Relaxed structures from a DFT study of interstitial H at the 1/2⟨110⟩ edge dislocation in Al (Fm-3m)

They can include metastable forms and reference structures, such as a clean host or a free molecule. Learned potentials proposed many of the starting structures, and made any amorphous part.

The defect in the dipole's cell (Al744H), relaxed in PBEsol with the first 502 atoms held:
745
Lattice="44.2214 0 0 0.0733 27.8419 2.4589 0 0 9.8355" pbc="T T T"
Al 5.705 1.381 0.748
Al 17.616 1.38 0.744
Al 8.663 1.494 0.717
Al 11.652 1.538 0.703
Al 14.649 1.497 0.713
Al 38.201 0.826 0.834
Al 41.128 0.952 0.814
Al 44.054 1.094 0.795
Al 2.763 1.239 0.775
Al 20.571 1.227 0.774
Al 29.549 7.71 0.784
Al 32.38 7.662 0.786
Al 35.214 7.672 0.785
Al 38.047 7.735 0.78
Al 26.724 7.805 0.781
Al 40.875 7.838 0.775
Al 23.913 7.932 0.781
Al 43.688 7.966 0.775
Al 2.254 8.104 0.787
Al 21.132 8.079 0.795
Al 18.395 8.247 0.841
Al 4.997 8.258 0.827
Al 7.69 8.405 0.917
Al 15.707 8.394 0.939
Al 10.361 8.413 1.019
Al 13.035 8.398 1.031
Al 7.086 3.719 1.524
Al 16.238 3.718 1.517
Al 10.112 3.793 1.476
Al 13.195 3.79 1.47
Al 36.697 3.073 1.636
Al 39.597 3.172 1.621
Al 42.499 3.298 1.605
Al 1.188 3.435 1.587
Al 22.164 3.411 1.589
Al 4.118 3.578 1.564
Al 19.221 3.568 1.561
Al 30.992 10.008 1.591
Al 33.796 9.988 1.591
Al 36.602 10.023 1.591
Al 39.405 10.11 1.591
Al 25.406 10.202 1.598
Al 42.198 10.234 1.595
Al 0.751 10.38 1.605
Al 22.637 10.352 1.61
Al 3.505 10.539 1.625
Al 19.889 10.521 1.634
Al 41.995 17.297 1.618
Al 0.529 17.454 1.637
Al 3.306 17.599 1.646
Al 6.101 17.719 1.649
Al 17.312 17.719 1.646
Al 8.904 17.8 1.65
Al 11.71 17.828 1.65
Al 14.514 17.8 1.649
Al 6.241 10.697 1.658
Al 17.155 10.689 1.668
Al 8.977 10.79 1.696
Al 11.7 10.8 1.716
Al 14.421 10.78 1.704
Al 11.655 6.036 2.095
Al 8.524 6.027 2.199
Al 14.783 6.018 2.173
Al 5.454 5.922 2.335
Al 17.883 5.912 2.322
Al 32.364 5.342 2.441
Al 29.497 5.393 2.436
Al 35.23 5.352 2.439
Al 38.097 5.42 2.431
Al 26.625 5.492 2.425
Al 40.967 5.527 2.42
Al 23.745 5.62 2.411
Al 43.842 5.652 2.407
Al 2.512 5.784 2.388
Al 20.845 5.761 2.386
Al 37.968 12.394 2.403
Al 40.745 12.508 2.413
Al 43.51 12.657 2.426
Al 2.047 12.819 2.445
Al 21.346 12.799 2.448
Al 40.5 19.578 2.42
Al 1.468 26.739 2.443
Al 4.394 26.88 2.424
Al 19.069 26.879 2.423
Al 7.321 27.003 2.404
Al 16.133 27.007 2.401
Al 4.802 12.976 2.467
Al 18.598 12.964 2.473
Al 7.563 13.094 2.491
Al 10.326 13.146 2.512
Al 13.083 13.143 2.515
Al 15.841 13.085 2.497
Al 43.249 19.729 2.456
Al 1.818 19.867 2.466
Al 4.633 19.992 2.464
Al 7.463 20.091 2.46
Al 10.297 20.148 2.455
Al 13.13 20.15 2.454
Al 15.961 20.096 2.456
Al 39.82 26.451 2.488
Al 42.76 26.595 2.463
Al 1.297 1.166 3.244
Al 4.233 1.311 3.221
Al 19.095 1.305 3.219
Al 7.181 1.444 3.191
Al 16.135 1.446 3.186
Al 10.153 1.526 3.166
Al 13.155 1.528 3.164
Al 30.964 7.679 3.245
Al 33.797 7.66 3.245
Al 36.631 7.697 3.241
Al 28.135 7.753 3.241
Al 39.463 7.782 3.236
Al 25.316 7.866 3.239
Al 42.284 7.9 3.233
Al 0.865 8.034 3.237
Al 22.517 8.003 3.244
Al 39.321 14.789 3.223
Al 42.077 14.936 3.246
Al 39.665 0.886 3.283
Al 42.591 1.023 3.263
Al 3.632 8.179 3.261
Al 19.757 8.16 3.271
Al 6.349 8.34 3.325
Al 17.047 8.333 3.343
Al 0.611 15.098 3.266
Al 3.373 15.255 3.282
Al 6.145 15.385 3.292
Al 17.263 15.379 3.293
Al 8.927 15.467 3.3
Al 11.709 15.494 3.305
Al 14.488 15.464 3.302
Al 41.551 21.98 3.324
Al 0.233 22.114 3.297
Al 3.112 22.243 3.283
Al 5.983 22.359 3.272
Al 8.851 22.444 3.263
Al 14.583 22.448 3.261
Al 17.453 22.364 3.269
Al 11.717 22.477 3.258
Al 9.027 8.428 3.433
Al 11.697 8.394 3.499
Al 14.37 8.41 3.452
Al 11.652 3.796 3.923
Al 2.65 3.506 4.036
Al 20.697 3.488 4.035
Al 17.735 3.647 4
Al 5.596 3.651 4.005
Al 8.59 3.769 3.958
Al 14.726 3.768 3.95
Al 32.394 9.991 4.05
Al 35.199 9.999 4.049
Al 38.005 10.061 4.05
Al 35.247 3.042 4.1
Al 38.147 3.118 4.088
Al 41.047 3.233 4.072
Al 43.952 3.366 4.055
Al 40.803 10.168 4.051
Al 24.019 10.274 4.062
Al 43.587 10.305 4.057
Al 21.261 10.434 4.079
Al 2.13 10.458 4.072
Al 4.874 10.62 4.099
Al 18.521 10.609 4.109
Al 15.787 10.747 4.146
Al 7.609 10.757 4.136
Al 40.625 17.216 4.063
Al 43.371 17.377 4.088
Al 1.915 17.529 4.102
Al 4.702 17.663 4.107
Al 7.502 17.765 4.108
Al 10.307 17.821 4.109
Al 13.113 17.821 4.108
Al 15.914 17.766 4.107
Al 42.873 24.327 4.119
Al 1.567 24.467 4.101
Al 4.472 24.598 4.084
Al 7.372 24.71 4.068
Al 16.072 24.715 4.065
Al 10.271 24.779 4.057
Al 13.17 24.782 4.056
Al 10.341 10.801 4.169
Al 13.059 10.794 4.173
Al 10.096 6.039 4.586
Al 13.213 6.032 4.57
Al 6.968 5.985 4.738
Al 16.353 5.978 4.715
Al 19.376 5.836 4.822
Al 3.973 5.853 4.828
Al 11.724 27.094 4.846
Al 33.797 5.339 4.899
Al 28.062 5.438 4.89
Al 30.931 5.361 4.898
Al 36.663 5.38 4.894
Al 39.532 5.47 4.885
Al 25.187 5.554 4.878
Al 42.403 5.588 4.873
Al 1.063 5.718 4.858
Al 22.299 5.689 4.859
Al 36.577 12.356 4.858
Al 39.358 12.445 4.867
Al 42.129 12.58 4.878
Al 0.669 12.738 4.894
Al 3.424 12.899 4.914
Al 19.973 12.884 4.919
Al 6.181 13.042 4.938
Al 17.221 13.032 4.944
Al 41.868 19.656 4.902
Al 0.419 19.799 4.922
Al 3.223 19.931 4.925
Al 6.047 20.046 4.921
Al 17.374 20.05 4.917
Al 8.88 20.126 4.916
Al 14.546 20.129 4.914
Al 11.713 20.156 4.913
Al 41.292 26.522 4.933
Al 44.226 26.667 4.911
Al 2.931 26.811 4.892
Al 5.857 26.946 4.872
Al 17.601 26.947 4.871
Al 8.787 27.05 4.854
Al 14.664 27.054 4.852
Al 8.945 13.128 4.961
Al 14.462 13.121 4.967
Al 11.705 13.151 4.976
Al 8.663 1.494 5.635
Al 11.652 1.538 5.621
Al 14.649 1.497 5.631
Al 41.128 0.952 5.732
Al 44.054 1.094 5.713
Al 2.763 1.239 5.692
Al 20.571 1.227 5.692
Al 5.705 1.381 5.666
Al 17.616 1.38 5.662
Al 29.549 7.71 5.702
Al 32.38 7.662 5.704
Al 35.214 7.672 5.702
Al 38.047 7.735 5.698
Al 26.724 7.805 5.698
Al 40.875 7.838 5.693
Al 23.913 7.932 5.698
Al 43.688 7.966 5.693
Al 2.254 8.104 5.704
Al 21.132 8.079 5.712
Al 4.997 8.258 5.745
Al 40.7 14.858 5.694
Al 43.454 15.017 5.716
Al 1.99 15.178 5.734
Al 4.758 15.325 5.746
Al 18.647 15.317 5.747
Al 1.674 22.179 5.749
Al 4.548 22.304 5.736
Al 7.418 22.407 5.726
Al 16.018 22.412 5.723
Al 10.284 22.468 5.719
Al 13.15 22.47 5.718
Al 38.201 0.826 5.752
Al 18.395 8.247 5.759
Al 7.69 8.405 5.835
Al 7.536 15.433 5.756
Al 15.876 15.428 5.757
Al 10.318 15.488 5.762
Al 13.099 15.486 5.763
Al 43.008 22.048 5.767
Al 10.361 8.413 5.937
Al 13.035 8.397 5.948
Al 15.707 8.394 5.856
Al 7.086 3.719 6.442
Al 16.238 3.718 6.435
Al 10.112 3.792 6.393
Al 13.195 3.789 6.388
Al 39.597 3.172 6.539
Al 42.499 3.298 6.522
Al 1.188 3.435 6.505
Al 22.164 3.411 6.507
Al 4.118 3.578 6.481
Al 19.221 3.568 6.479
Al 30.992 10.008 6.509
Al 33.796 9.988 6.508
Al 36.602 10.023 6.508
Al 39.405 10.11 6.509
Al 25.406 10.202 6.516
Al 42.198 10.234 6.512
Al 0.751 10.38 6.522
Al 22.637 10.352 6.528
Al 3.505 10.539 6.543
Al 41.995 17.297 6.536
Al 5.922 24.658 6.534
Al 17.525 24.662 6.532
Al 8.822 24.752 6.52
Al 11.72 24.79 6.514
Al 14.621 24.756 6.518
Al 36.697 3.073 6.554
Al 19.889 10.521 6.552
Al 6.241 10.697 6.576
Al 17.155 10.689 6.586
Al 8.977 10.79 6.614
Al 11.7 10.8 6.634
Al 14.421 10.78 6.622
Al 0.529 17.454 6.555
Al 3.306 17.599 6.564
Al 6.101 17.719 6.567
Al 17.312 17.719 6.564
Al 8.904 17.8 6.567
Al 11.71 17.828 6.567
Al 14.514 17.8 6.566
Al 41.407 24.255 6.591
Al 0.112 24.398 6.568
Al 3.02 24.534 6.551
Al 11.655 6.036 7.013
Al 8.525 6.027 7.116
Al 14.782 6.018 7.09
Al 17.883 5.912 7.24
Al 38.097 5.42 7.349
Al 26.625 5.492 7.343
Al 40.967 5.527 7.338
Al 23.745 5.62 7.328
Al 43.842 5.652 7.325
Al 2.512 5.784 7.306
Al 20.845 5.761 7.304
Al 5.454 5.922 7.253
Al 37.968 12.394 7.321
Al 40.745 12.508 7.331
Al 43.51 12.657 7.344
Al 40.499 19.578 7.338
Al 4.394 26.88 7.342
Al 19.069 26.879 7.341
Al 7.321 27.003 7.321
Al 16.133 27.007 7.319
Al 10.255 27.081 7.307
Al 13.195 27.084 7.307
Al 32.364 5.342 7.358
Al 29.497 5.393 7.354
Al 35.23 5.352 7.356
Al 2.047 12.819 7.362
Al 21.346 12.799 7.365
Al 4.802 12.976 7.385
Al 18.598 12.964 7.391
Al 7.563 13.094 7.408
Al 10.326 13.146 7.43
Al 13.083 13.143 7.433
Al 15.841 13.085 7.415
Al 43.249 19.729 7.374
Al 1.818 19.867 7.383
Al 4.633 19.992 7.382
Al 7.463 20.091 7.377
Al 10.297 20.148 7.373
Al 13.13 20.15 7.372
Al 15.961 20.096 7.374
Al 39.82 26.451 7.406
Al 42.76 26.595 7.38
Al 1.468 26.739 7.361
Al 4.233 1.311 8.139
Al 19.095 1.305 8.136
Al 7.181 1.444 8.108
Al 16.135 1.446 8.104
Al 10.153 1.526 8.083
Al 13.154 1.528 8.081
Al 39.321 14.789 8.141
Al 39.665 0.886 8.2
Al 42.591 1.023 8.18
Al 1.297 1.166 8.161
Al 30.964 7.68 8.162
Al 33.797 7.66 8.162
Al 36.631 7.697 8.159
Al 28.135 7.753 8.158
Al 39.463 7.782 8.153
Al 25.316 7.866 8.156
Al 42.284 7.9 8.15
Al 0.865 8.034 8.155
Al 22.518 8.003 8.161
Al 3.632 8.179 8.178
Al 19.757 8.159 8.188
Al 6.349 8.34 8.242
Al 42.077 14.936 8.164
Al 0.611 15.098 8.184
Al 3.373 15.255 8.199
Al 6.145 15.385 8.21
Al 17.263 15.379 8.211
Al 8.927 15.467 8.218
Al 11.709 15.494 8.223
Al 14.488 15.464 8.22
Al 41.551 21.98 8.242
Al 0.233 22.114 8.215
Al 3.112 22.243 8.201
Al 5.983 22.359 8.19
Al 8.851 22.444 8.18
Al 14.583 22.448 8.178
Al 17.453 22.364 8.187
Al 11.717 22.477 8.176
Al 17.047 8.334 8.26
Al 9.026 8.428 8.35
Al 11.697 8.394 8.416
Al 14.37 8.41 8.369
Al 11.652 3.796 8.841
Al 17.735 3.647 8.917
Al 5.597 3.651 8.922
Al 8.59 3.769 8.875
Al 14.726 3.768 8.867
Al 35.247 3.042 9.017
Al 38.147 3.118 9.005
Al 41.047 3.233 8.989
Al 43.952 3.366 8.972
Al 2.649 3.506 8.953
Al 20.697 3.488 8.953
Al 32.394 9.991 8.967
Al 35.199 9.999 8.967
Al 38.005 10.061 8.967
Al 40.803 10.168 8.969
Al 24.019 10.274 8.979
Al 43.587 10.305 8.975
Al 21.261 10.434 8.996
Al 2.13 10.458 8.99
Al 4.874 10.62 9.017
Al 18.522 10.609 9.026
Al 40.625 17.216 8.98
Al 43.371 17.377 9.005
Al 1.915 17.529 9.019
Al 4.702 17.663 9.024
Al 7.502 17.765 9.025
Al 10.307 17.821 9.026
Al 13.113 17.821 9.025
Al 15.914 17.766 9.024
Al 42.874 24.327 9.037
Al 1.567 24.467 9.018
Al 4.472 24.598 9.001
Al 7.372 24.71 8.985
Al 16.072 24.715 8.983
Al 10.271 24.779 8.975
Al 13.17 24.782 8.974
Al 15.787 10.747 9.063
Al 7.609 10.757 9.053
Al 10.341 10.801 9.086
Al 13.059 10.794 9.09
Al 10.095 6.039 9.503
Al 13.213 6.032 9.488
Al 16.352 5.978 9.631
Al 19.376 5.836 9.739
Al 3.973 5.853 9.745
Al 6.968 5.985 9.654
Al 33.797 5.339 9.816
Al 28.062 5.438 9.807
Al 30.931 5.361 9.815
Al 36.663 5.38 9.811
Al 39.532 5.47 9.802
Al 25.187 5.554 9.795
Al 42.403 5.588 9.79
Al 1.063 5.718 9.775
Al 22.299 5.689 9.777
Al 36.577 12.356 9.776
Al 39.358 12.445 9.784
Al 42.129 12.58 9.795
Al 0.669 12.738 9.811
Al 3.424 12.899 9.832
Al 19.973 12.884 9.837
Al 41.868 19.656 9.819
Al 0.419 19.799 9.839
Al 3.223 19.932 9.842
Al 6.047 20.046 9.838
Al 17.374 20.05 9.834
Al 8.88 20.126 9.833
Al 14.546 20.129 9.831
Al 11.713 20.156 9.83
Al 44.226 26.667 9.828
Al 2.931 26.811 9.81
Al 5.857 26.946 9.79
Al 17.601 26.948 9.788
Al 8.787 27.05 9.771
Al 11.724 27.094 9.764
Al 14.664 27.054 9.77
Al 6.181 13.042 9.855
Al 17.221 13.032 9.861
Al 8.945 13.128 9.878
Al 14.462 13.122 9.884
Al 11.705 13.151 9.893
Al 41.292 26.522 9.85
Al 40.7 14.858 10.611
Al 43.454 15.017 10.633
Al 7.418 22.407 10.643
Al 16.018 22.412 10.64
Al 10.284 22.468 10.636
Al 13.15 22.47 10.635
Al 1.99 15.178 10.651
Al 4.758 15.325 10.664
Al 18.647 15.317 10.664
Al 7.536 15.433 10.673
Al 15.876 15.428 10.674
Al 10.318 15.488 10.68
Al 13.099 15.486 10.681
Al 43.008 22.048 10.684
Al 1.674 22.179 10.666
Al 4.548 22.304 10.654
Al 17.525 24.662 11.449
Al 8.822 24.751 11.437
Al 11.72 24.79 11.431
Al 14.621 24.756 11.435
Al 41.407 24.255 11.508
Al 0.112 24.398 11.485
Al 3.02 24.534 11.468
Al 5.922 24.658 11.452
Al 10.255 27.081 12.225
Al 13.195 27.084 12.224
Al 32.327 0.723 0.847
Al 35.266 0.738 0.847
Al 29.391 0.791 0.834
Al 26.455 0.921 0.814
Al 23.516 1.072 0.795
Al 31.078 17.024 1.542
Al 33.799 17.008 1.53
Al 33.798 3.026 1.642
Al 27.996 3.139 1.624
Al 30.898 3.05 1.637
Al 25.086 3.267 1.607
Al 28.193 10.081 1.594
Al 36.523 17.03 1.551
Al 28.347 17.118 1.577
Al 39.258 17.136 1.587
Al 25.615 17.28 1.608
Al 22.868 17.446 1.63
Al 20.098 17.595 1.641
Al 32.468 19.409 2.213
Al 35.137 19.392 2.238
Al 29.805 19.416 2.312
Al 37.805 19.423 2.339
Al 32.406 12.322 2.396
Al 35.187 12.331 2.397
Al 29.626 12.373 2.402
Al 26.854 12.479 2.411
Al 24.095 12.631 2.425
Al 27.123 19.57 2.405
Al 22.004 26.729 2.444
Al 24.386 19.723 2.452
Al 21.597 19.864 2.46
Al 18.787 19.994 2.46
Al 30.874 26.3 2.521
Al 33.874 26.272 2.529
Al 36.865 26.333 2.519
Al 27.907 26.418 2.488
Al 24.951 26.574 2.464
Al 22.043 1.15 3.244
Al 31.042 14.677 3.192
Al 33.799 14.66 3.185
Al 36.559 14.693 3.2
Al 28.279 14.762 3.212
Al 25.526 14.908 3.237
Al 30.859 0.748 3.3
Al 33.796 0.72 3.306
Al 36.735 0.775 3.3
Al 27.923 0.851 3.282
Al 24.985 0.996 3.263
Al 22.782 15.083 3.262
Al 20.029 15.244 3.281
Al 29.109 21.86 3.308
Al 26.133 21.974 3.326
Al 23.204 22.109 3.296
Al 20.325 22.244 3.281
Al 38.572 21.845 3.404
Al 32.293 21.769 3.585
Al 35.465 21.774 3.558
Al 29.715 17.03 4.014
Al 32.442 17.009 3.989
Al 35.159 17.011 3.996
Al 37.892 17.07 4.028
Al 26.974 17.174 4.047
Al 32.348 3.029 4.099
Al 29.448 3.09 4.09
Al 26.542 3.2 4.075
Al 23.628 3.339 4.058
Al 29.592 10.037 4.051
Al 26.798 10.137 4.054
Al 24.242 17.365 4.079
Al 21.484 17.521 4.096
Al 18.707 17.661 4.103
Al 39.931 24.182 4.147
Al 24.813 24.314 4.119
Al 21.886 24.462 4.1
Al 18.977 24.6 4.081
Al 30.786 24.014 4.205
Al 33.884 24.007 4.216
Al 27.779 24.149 4.153
Al 36.947 24.058 4.194
Al 31.134 19.38 4.718
Al 33.802 19.411 4.668
Al 36.469 19.386 4.744
Al 28.447 19.403 4.818
Al 39.147 19.496 4.845
Al 31.015 12.34 4.857
Al 33.796 12.319 4.854
Al 28.238 12.422 4.865
Al 25.473 12.551 4.877
Al 22.721 12.716 4.895
Al 25.758 19.654 4.889
Al 22.989 19.792 4.914
Al 20.192 19.93 4.92
Al 26.426 26.494 4.934
Al 23.474 26.654 4.912
Al 20.535 26.806 4.892
Al 29.39 26.345 4.964
Al 32.372 26.273 4.983
Al 35.373 26.292 4.984
Al 38.345 26.387 4.962
H 29.075 21.261 5.076
Al 32.419 14.663 5.645
Al 35.177 14.67 5.65
Al 29.39 0.796 5.748
Al 26.456 0.921 5.731
Al 23.513 1.075 5.715
Al 29.66 14.71 5.664
Al 37.94 14.732 5.671
Al 26.902 14.83 5.686
Al 24.156 14.998 5.709
Al 21.406 15.165 5.732
Al 21.754 22.177 5.747
Al 18.885 22.306 5.733
Al 32.326 0.724 5.765
Al 35.27 0.744 5.766
Al 27.497 21.91 5.847
Al 40.078 21.911 5.811
Al 24.624 22.044 5.767
Al 37.031 21.797 5.94
Al 33.913 21.777 6.046
Al 30.89 21.789 6.061
Al 33.8 17.008 6.447
Al 27.996 3.14 6.542
Al 25.086 3.267 6.525
Al 28.193 10.082 6.511
Al 31.081 17.017 6.459
Al 36.524 17.029 6.469
Al 28.345 17.093 6.498
Al 39.258 17.135 6.505
Al 25.616 17.282 6.523
Al 22.868 17.445 6.547
Al 20.429 24.533 6.55
Al 33.797 3.026 6.56
Al 30.898 3.051 6.556
Al 20.099 17.595 6.56
Al 29.284 24.055 6.623
Al 38.447 24.114 6.628
Al 26.262 24.255 6.603
Al 23.339 24.393 6.57
Al 32.387 24.04 6.693
Al 35.429 24.028 6.671
Al 32.471 19.409 7.14
Al 29.802 19.394 7.216
Al 35.136 19.393 7.153
Al 32.405 12.324 7.314
Al 35.187 12.33 7.314
Al 29.626 12.373 7.321
Al 26.854 12.48 7.33
Al 24.096 12.633 7.344
Al 37.805 19.423 7.257
Al 27.117 19.56 7.316
Al 24.376 19.72 7.364
Al 21.595 19.865 7.379
Al 18.786 19.993 7.377
Al 30.874 26.301 7.431
Al 36.865 26.334 7.435
Al 27.91 26.415 7.402
Al 24.942 26.583 7.384
Al 22.003 26.732 7.362
Al 33.888 26.287 7.453
Al 31.04 14.681 8.112
Al 33.797 14.66 8.103
Al 36.558 14.693 8.118
Al 28.28 14.764 8.136
Al 30.858 0.749 8.219
Al 33.797 0.721 8.226
Al 36.736 0.777 8.22
Al 27.923 0.852 8.201
Al 24.986 0.996 8.182
Al 22.043 1.15 8.164
Al 25.529 14.914 8.155
Al 22.782 15.082 8.18
Al 20.029 15.244 8.199
Al 23.2 22.11 8.22
Al 20.322 22.244 8.199
Al 29.149 21.818 8.324
Al 38.575 21.845 8.321
Al 26.094 21.969 8.256
Al 32.381 21.779 8.535
Al 35.453 21.777 8.475
Al 32.442 17.01 8.908
Al 35.159 17.013 8.913
Al 29.713 17.053 8.935
Al 37.891 17.071 8.946
Al 32.348 3.029 9.018
Al 29.447 3.087 9.008
Al 26.542 3.199 8.993
Al 23.627 3.339 8.975
Al 29.592 10.04 8.97
Al 26.798 10.139 8.973
Al 26.981 17.192 8.969
Al 24.244 17.363 8.995
Al 21.485 17.522 9.013
Al 18.707 17.661 9.021
Al 24.807 24.319 9.046
Al 21.887 24.462 9.018
Al 18.976 24.601 9
Al 30.808 24.028 9.097
Al 36.944 24.056 9.107
Al 27.776 24.159 9.052
Al 39.932 24.183 9.066
Al 33.903 24.026 9.159
Al 31.133 19.394 9.621
Al 33.803 19.414 9.59
Al 36.467 19.389 9.66
Al 28.461 19.469 9.734
Al 31.015 12.343 9.775
Al 33.796 12.32 9.772
Al 28.239 12.422 9.785
Al 25.473 12.556 9.795
Al 22.72 12.715 9.813
Al 39.146 19.496 9.763
Al 25.75 19.638 9.808
Al 22.989 19.793 9.835
Al 20.191 19.93 9.837
Al 26.426 26.498 9.849
Al 23.473 26.655 9.832
Al 20.536 26.805 9.811
Al 32.371 26.278 9.903
Al 35.38 26.298 9.908
Al 29.391 26.359 9.872
Al 38.344 26.386 9.88
Al 29.66 14.717 10.581
Al 32.418 14.666 10.563
Al 35.177 14.67 10.567
Al 37.94 14.732 10.588
Al 26.903 14.837 10.603
Al 24.156 14.999 10.627
Al 21.408 15.166 10.65
Al 27.598 21.898 10.7
Al 40.077 21.911 10.73
Al 24.655 22.04 10.692
Al 21.76 22.178 10.665
Al 18.887 22.306 10.652
Al 30.748 21.794 10.867
Al 37.033 21.797 10.853
Al 33.898 21.774 10.995
Al 29.282 24.102 11.512
Al 38.445 24.114 11.545
Al 26.294 24.239 11.506
Al 23.348 24.388 11.49
Al 20.431 24.533 11.467
Al 32.332 24.014 11.596
Al 35.434 24.025 11.595
